Relaxed structures from a DFT study of Al(CH3CH(CH2)CH3)F2 adsorbed on Al-terminated Al3Ta(110)

They can include metastable forms and reference structures, such as a clean host or a free molecule. Learned potentials proposed many of the starting structures, and made any amorphous part.

A slab (Al67C4F2H9Ta18), relaxed in rev-vdW-DF2 with the first 48 atoms held:
100
Lattice="10.8783 0 0 -2.7196 12.8247 0 0 0 27.5" pbc="T T F"
Al 1.36 2.138 6
Al 4.079 2.138 6
Al 6.799 2.138 6
Al 9.518 2.138 6
Al -1.36 6.412 6
Al 1.36 6.412 6
Al 4.079 6.412 6
Al 6.799 6.412 6
Al -1.36 10.687 6
Al 1.36 10.687 6
Al 4.079 10.687 6
Al 6.799 10.687 6
Al 0 0 7.36
Ta 2.72 0 7.36
Al 5.439 0 7.36
Ta 8.159 0 7.36
Ta 0 4.275 7.36
Al 2.72 4.275 7.36
Ta 5.439 4.275 7.36
Al 8.159 4.275 7.36
Al 0 8.55 7.36
Ta 2.72 8.55 7.36
Al 5.439 8.55 7.36
Ta 8.159 8.55 7.36
Al 1.36 2.138 8.72
Al 4.079 2.138 8.72
Al 6.799 2.138 8.72
Al 9.518 2.138 8.72
Al -1.36 6.412 8.72
Al 1.36 6.412 8.72
Al 4.079 6.412 8.72
Al 6.799 6.412 8.72
Al -1.36 10.687 8.72
Al 1.36 10.687 8.72
Al 4.079 10.687 8.72
Al 6.799 10.687 8.72
Ta 0 0 10.079
Al 2.72 0 10.079
Ta 5.439 0 10.079
Al 8.159 0 10.079
Al 0 4.275 10.079
Ta 2.72 4.275 10.079
Al 5.439 4.275 10.079
Ta 8.159 4.275 10.079
Ta 0 8.55 10.079
Al 2.72 8.55 10.079
Ta 5.439 8.55 10.079
Al 8.159 8.55 10.079
Al 1.358 2.141 11.419
Al 4.077 2.133 11.42
Al 6.797 2.135 11.412
Al 9.517 2.141 11.414
Al -1.357 6.407 11.402
Al 1.361 6.414 11.441
Al 4.08 6.414 11.38
Al 6.802 6.409 11.406
Al -1.356 10.691 11.4
Al 1.361 10.685 11.436
Al 4.078 10.687 11.388
Al 6.802 10.691 11.411
Ta 8.155 0.006 12.788
Ta -0.005 4.291 12.803
Ta 5.436 4.275 12.785
Ta 8.165 8.55 12.775
Ta 2.743 8.55 12.811
Ta -0.007 12.807 12.801
Al 10.869 0.011 13.001
Al 2.711 4.29 13.046
Al 8.152 4.267 12.996
Al 0.006 8.549 12.962
Al 5.469 8.551 12.962
Al 2.71 12.808 13.041
Al 4.113 6.41 13.973
Al 6.807 6.41 14.037
Al 9.486 6.405 14.025
Al -1.402 10.695 14.019
Al 4.117 10.689 13.988
Al 1.361 2.136 14.06
Al 4.072 2.133 14.059
Al 6.792 2.137 14.051
Al 9.522 2.148 14.054
Al 6.8 10.686 14.053
Al 1.317 6.416 14.17
Al 1.31 10.692 14.158
Al 2.538 8.575 15.621
F 1.431 7.116 15.937
F 1.375 9.999 15.915
H 5.513 7.878 16.169
H 3.916 6.015 16.793
C 3.799 8.773 17.128
H 4.119 9.835 17.109
C 5.04 7.869 17.176
H 5.532 5.755 17.487
C 4.657 6.424 17.504
H 6.409 9.405 17.906
H 3.226 8.664 18.071
H 6.992 7.741 18.161
C 6.095 8.381 18.161
H 4.201 6.368 18.507
H 5.69 8.399 19.186

A slab (Al67C4F2H9Ta18), relaxed in rev-vdW-DF2 with the first 48 atoms held:
100
Lattice="10.8783 0 0 -2.7196 12.8247 0 0 0 27.5" pbc="T T F"
Al 1.36 2.138 6
Al 4.079 2.138 6
Al 6.799 2.138 6
Al 9.518 2.138 6
Al -1.36 6.412 6
Al 1.36 6.412 6
Al 4.079 6.412 6
Al 6.799 6.412 6
Al -1.36 10.687 6
Al 1.36 10.687 6
Al 4.079 10.687 6
Al 6.799 10.687 6
Al 0 0 7.36
Ta 2.72 0 7.36
Al 5.439 0 7.36
Ta 8.159 0 7.36
Ta 0 4.275 7.36
Al 2.72 4.275 7.36
Ta 5.439 4.275 7.36
Al 8.159 4.275 7.36
Al 0 8.55 7.36
Ta 2.72 8.55 7.36
Al 5.439 8.55 7.36
Ta 8.159 8.55 7.36
Al 1.36 2.138 8.72
Al 4.079 2.138 8.72
Al 6.799 2.138 8.72
Al 9.518 2.138 8.72
Al -1.36 6.412 8.72
Al 1.36 6.412 8.72
Al 4.079 6.412 8.72
Al 6.799 6.412 8.72
Al -1.36 10.687 8.72
Al 1.36 10.687 8.72
Al 4.079 10.687 8.72
Al 6.799 10.687 8.72
Ta 0 0 10.079
Al 2.72 0 10.079
Ta 5.439 0 10.079
Al 8.159 0 10.079
Al 0 4.275 10.079
Ta 2.72 4.275 10.079
Al 5.439 4.275 10.079
Ta 8.159 4.275 10.079
Ta 0 8.55 10.079
Al 2.72 8.55 10.079
Ta 5.439 8.55 10.079
Al 8.159 8.55 10.079
Al 1.361 2.141 11.415
Al 4.08 2.141 11.414
Al 6.797 2.135 11.398
Al 9.52 2.134 11.4
Al -1.358 6.41 11.412
Al 1.36 6.408 11.411
Al 4.081 6.414 11.415
Al 6.797 6.415 11.418
Al -1.361 10.684 11.396
Al 1.361 10.683 11.396
Al 4.082 10.691 11.422
Al 6.797 10.691 11.419
Ta 2.722 0.003 12.777
Ta 0.001 4.276 12.79
Ta 5.438 4.277 12.79
Ta 2.715 8.556 12.787
Ta 8.164 8.56 12.786
Ta 5.438 12.811 12.842
Al 2.719 4.279 13.009
Al 8.158 4.286 13.02
Al 0 8.53 12.982
Al 5.44 8.587 13.031
Al -2.706 12.808 12.978
Al 2.707 12.809 12.985
Al 4.072 2.141 14.047
Al 9.542 2.146 14.013
Al 6.785 2.152 14.019
Al -1.317 10.669 14.014
Al 1.322 10.668 14.015
Al 1.366 2.135 14.055
Al 1.363 6.419 14.05
Al 4.081 6.421 14.052
Al 6.8 6.423 14.057
Al 9.515 6.42 14.054
Al 3.99 10.657 14.119
Al 6.891 10.658 14.114
Al 5.453 12.47 15.647
F 4.149 11.165 15.918
F 6.753 11.169 15.915
H 7.099 2.425 16.256
H 5.483 0.581 16.833
C 8.226 0.841 17.217
H 9.233 1.303 17.23
C 7.154 1.935 17.27
H 4.995 2.144 17.538
C 5.768 1.359 17.56
H 8.472 3.52 17.983
H 8.169 0.225 18.135
C 7.502 3.068 18.238
H 6.738 3.861 18.222
H 5.751 0.896 18.56
H 7.571 2.68 19.267

A slab (Al67C4F2H9Ta18), relaxed in rev-vdW-DF2 with the first 48 atoms held:
100
Lattice="10.8783 0 0 -2.7196 12.8247 0 0 0 27.5" pbc="T T F"
Al 1.36 2.138 6
Al 4.079 2.138 6
Al 6.799 2.138 6
Al 9.518 2.138 6
Al -1.36 6.412 6
Al 1.36 6.412 6
Al 4.079 6.412 6
Al 6.799 6.412 6
Al -1.36 10.687 6
Al 1.36 10.687 6
Al 4.079 10.687 6
Al 6.799 10.687 6
Al 0 0 7.36
Ta 2.72 0 7.36
Al 5.439 0 7.36
Ta 8.159 0 7.36
Ta 0 4.275 7.36
Al 2.72 4.275 7.36
Ta 5.439 4.275 7.36
Al 8.159 4.275 7.36
Al 0 8.55 7.36
Ta 2.72 8.55 7.36
Al 5.439 8.55 7.36
Ta 8.159 8.55 7.36
Al 1.36 2.138 8.72
Al 4.079 2.138 8.72
Al 6.799 2.138 8.72
Al 9.518 2.138 8.72
Al -1.36 6.412 8.72
Al 1.36 6.412 8.72
Al 4.079 6.412 8.72
Al 6.799 6.412 8.72
Al -1.36 10.687 8.72
Al 1.36 10.687 8.72
Al 4.079 10.687 8.72
Al 6.799 10.687 8.72
Ta 0 0 10.079
Al 2.72 0 10.079
Ta 5.439 0 10.079
Al 8.159 0 10.079
Al 0 4.275 10.079
Ta 2.72 4.275 10.079
Al 5.439 4.275 10.079
Ta 8.159 4.275 10.079
Ta 0 8.55 10.079
Al 2.72 8.55 10.079
Ta 5.439 8.55 10.079
Al 8.159 8.55 10.079
Al 1.358 2.142 11.421
Al 4.077 2.134 11.398
Al 6.8 2.133 11.394
Al 9.522 2.141 11.42
Al 1.362 6.41 11.398
Al 4.08 6.416 11.412
Al 6.799 6.416 11.416
Al 9.517 6.409 11.4
Al -1.362 10.691 11.418
Al 1.36 10.684 11.413
Al 4.079 10.683 11.411
Al 6.8 10.689 11.415
Ta 2.723 0.009 12.786
Ta 8.154 0.007 12.786
Ta 0.001 4.262 12.842
Ta 5.439 4.277 12.777
Ta 2.722 8.549 12.785
Ta 8.158 8.555 12.794
Al 0 0.039 13.03
Al 2.732 4.26 12.987
Al 8.145 4.258 12.977
Al 0.001 8.561 13.02
Al 5.441 8.554 13.009
Al 2.718 12.803 12.983
Al 4.118 2.119 14.017
Al 6.757 2.118 14.012
Al 1.376 6.427 14.018
Al 4.086 6.416 14.046
Al 9.498 6.421 14.014
Al 4.08 10.69 14.05
Al 1.449 2.108 14.118
Al 9.425 2.108 14.115
Al 6.792 6.41 14.055
Al -1.358 10.7 14.056
Al 1.357 10.692 14.054
Al 6.797 10.7 14.053
Al -0.01 3.921 15.648
F 1.287 2.608 15.917
F 9.562 2.627 15.914
H 1.096 6.691 16.252
H 2.7 4.824 16.79
C -0.038 5.116 17.218
H -1.037 5.594 17.242
C 1.051 6.194 17.263
C 2.434 5.599 17.528
H 3.216 6.375 17.501
H -0.234 7.793 18.008
H 0.019 4.498 18.135
C 0.734 7.326 18.244
H 1.509 8.108 18.22
H 2.46 5.127 18.524
H 0.677 6.932 19.272

A slab (Al67C4F2H9Ta18), relaxed in rev-vdW-DF2 with the first 48 atoms held:
100
Lattice="10.8783 0 0 -2.7196 12.8247 0 0 0 27.5" pbc="T T F"
Al 1.36 2.138 6
Al 4.079 2.138 6
Al 6.799 2.138 6
Al 9.518 2.138 6
Al -1.36 6.412 6
Al 1.36 6.412 6
Al 4.079 6.412 6
Al 6.799 6.412 6
Al -1.36 10.687 6
Al 1.36 10.687 6
Al 4.079 10.687 6
Al 6.799 10.687 6
Al 0 0 7.36
Ta 2.72 0 7.36
Al 5.439 0 7.36
Ta 8.159 0 7.36
Ta 0 4.275 7.36
Al 2.72 4.275 7.36
Ta 5.439 4.275 7.36
Al 8.159 4.275 7.36
Al 0 8.55 7.36
Ta 2.72 8.55 7.36
Al 5.439 8.55 7.36
Ta 8.159 8.55 7.36
Al 1.36 2.138 8.72
Al 4.079 2.138 8.72
Al 6.799 2.138 8.72
Al 9.518 2.138 8.72
Al -1.36 6.412 8.72
Al 1.36 6.412 8.72
Al 4.079 6.412 8.72
Al 6.799 6.412 8.72
Al -1.36 10.687 8.72
Al 1.36 10.687 8.72
Al 4.079 10.687 8.72
Al 6.799 10.687 8.72
Ta 0 0 10.079
Al 2.72 0 10.079
Ta 5.439 0 10.079
Al 8.159 0 10.079
Al 0 4.275 10.079
Ta 2.72 4.275 10.079
Al 5.439 4.275 10.079
Ta 8.159 4.275 10.079
Ta 0 8.55 10.079
Al 2.72 8.55 10.079
Ta 5.439 8.55 10.079
Al 8.159 8.55 10.079
Al 1.359 2.141 11.419
Al 4.078 2.133 11.42
Al 6.796 2.135 11.413
Al 9.517 2.141 11.413
Al -1.357 6.409 11.399
Al 1.361 6.414 11.437
Al 4.079 6.413 11.387
Al 6.801 6.409 11.413
Al -1.355 10.692 11.403
Al 1.361 10.685 11.44
Al 4.079 10.686 11.381
Al 6.802 10.691 11.403
Ta 8.157 0.001 12.784
Ta -0.007 4.292 12.8
Ta 5.434 4.27 12.788
Ta 2.743 8.549 12.811
Ta 8.165 8.552 12.775
Ta -0.005 12.807 12.804
Al 10.873 0.013 12.999
Al 2.711 4.289 13.043
Al 8.149 4.267 12.999
Al 0.007 8.55 12.963
Al 5.469 8.549 12.962
Al 2.71 12.805 13.042
Al 4.116 6.411 13.987
Al 9.478 6.404 14.019
Al -1.393 10.694 14.025
Al 4.115 10.69 13.974
Al 6.807 10.691 14.035
Al 1.359 2.138 14.061
Al 4.072 2.131 14.059
Al 6.795 2.131 14.052
Al 9.521 2.147 14.053
Al 6.801 6.415 14.054
Al 1.309 6.407 14.159
Al 1.319 10.682 14.17
Al 2.541 8.526 15.621
F 1.376 7.102 15.915
F 1.435 9.985 15.938
H 5.518 9.21 16.158
H 3.937 11.082 16.801
H 4.115 7.261 17.111
C 3.803 8.325 17.127
C 5.051 9.22 17.169
C 4.682 10.667 17.504
H 5.562 11.329 17.479
H 6.418 7.673 17.881
H 3.234 8.441 18.071
C 6.11 8.697 18.144
H 7.009 9.334 18.144
H 4.238 10.724 18.511
H 5.71 8.673 19.171

A slab (Al67C4F2H9Ta18), relaxed in rev-vdW-DF2 with the first 48 atoms held:
100
Lattice="10.8783 0 0 -2.7196 12.8247 0 0 0 27.5" pbc="T T F"
Al 1.36 2.138 6
Al 4.079 2.138 6
Al 6.799 2.138 6
Al 9.518 2.138 6
Al -1.36 6.412 6
Al 1.36 6.412 6
Al 4.079 6.412 6
Al 6.799 6.412 6
Al -1.36 10.687 6
Al 1.36 10.687 6
Al 4.079 10.687 6
Al 6.799 10.687 6
Al 0 0 7.36
Ta 2.72 0 7.36
Al 5.439 0 7.36
Ta 8.159 0 7.36
Ta 0 4.275 7.36
Al 2.72 4.275 7.36
Ta 5.439 4.275 7.36
Al 8.159 4.275 7.36
Al 0 8.55 7.36
Ta 2.72 8.55 7.36
Al 5.439 8.55 7.36
Ta 8.159 8.55 7.36
Al 1.36 2.138 8.72
Al 4.079 2.138 8.72
Al 6.799 2.138 8.72
Al 9.518 2.138 8.72
Al -1.36 6.412 8.72
Al 1.36 6.412 8.72
Al 4.079 6.412 8.72
Al 6.799 6.412 8.72
Al -1.36 10.687 8.72
Al 1.36 10.687 8.72
Al 4.079 10.687 8.72
Al 6.799 10.687 8.72
Ta 0 0 10.079
Al 2.72 0 10.079
Ta 5.439 0 10.079
Al 8.159 0 10.079
Al 0 4.275 10.079
Ta 2.72 4.275 10.079
Al 5.439 4.275 10.079
Ta 8.159 4.275 10.079
Ta 0 8.55 10.079
Al 2.72 8.55 10.079
Ta 5.439 8.55 10.079
Al 8.159 8.55 10.079
Al 1.361 2.134 11.394
Al 4.082 2.142 11.419
Al 6.797 2.142 11.422
Al 9.516 2.134 11.398
Al -1.359 6.416 11.413
Al 1.36 6.416 11.417
Al 4.077 6.409 11.401
Al 6.801 6.409 11.393
Al -1.36 10.682 11.411
Al 1.361 10.688 11.415
Al 4.077 10.69 11.419
Al 6.799 10.684 11.413
Ta 2.714 0.008 12.784
Ta 8.162 0.011 12.788
Ta 0.001 4.277 12.778
Ta 5.438 4.263 12.845
Ta 8.16 8.549 12.784
Ta 2.719 8.555 12.795
Al 5.44 0.041 13.03
Al 2.706 4.257 12.977
Al 8.173 4.256 12.979
Al 0 8.554 13.011
Al 5.44 8.559 13.021
Al 8.157 12.803 12.983
Al 1.318 2.116 14.012
Al 9.556 2.12 14.018
Al -1.353 6.414 14.049
Al 4.059 6.421 14.019
Al 6.82 6.42 14.003
Al -1.359 10.691 14.05
Al 3.99 2.108 14.111
Al 6.885 2.12 14.124
Al 1.352 6.41 14.057
Al 1.358 10.7 14.053
Al 4.082 10.7 14.058
Al 6.796 10.692 14.055
Al 5.416 3.945 15.68
F 4.123 2.599 15.894
F 6.73 2.63 15.912
H 6.197 7.263 16.328
H 7.929 5.312 16.674
C 5.241 4.829 17.443
C 6.05 7.241 17.426
H 4.221 5.254 17.514
H 5.028 7.603 17.619
C 7.703 5.364 17.758
H 6.762 7.965 17.853
C 6.266 5.837 17.989
H 5.225 3.938 18.103
H 7.87 4.358 18.173
H 8.436 6.05 18.211
H 6.121 5.912 19.085
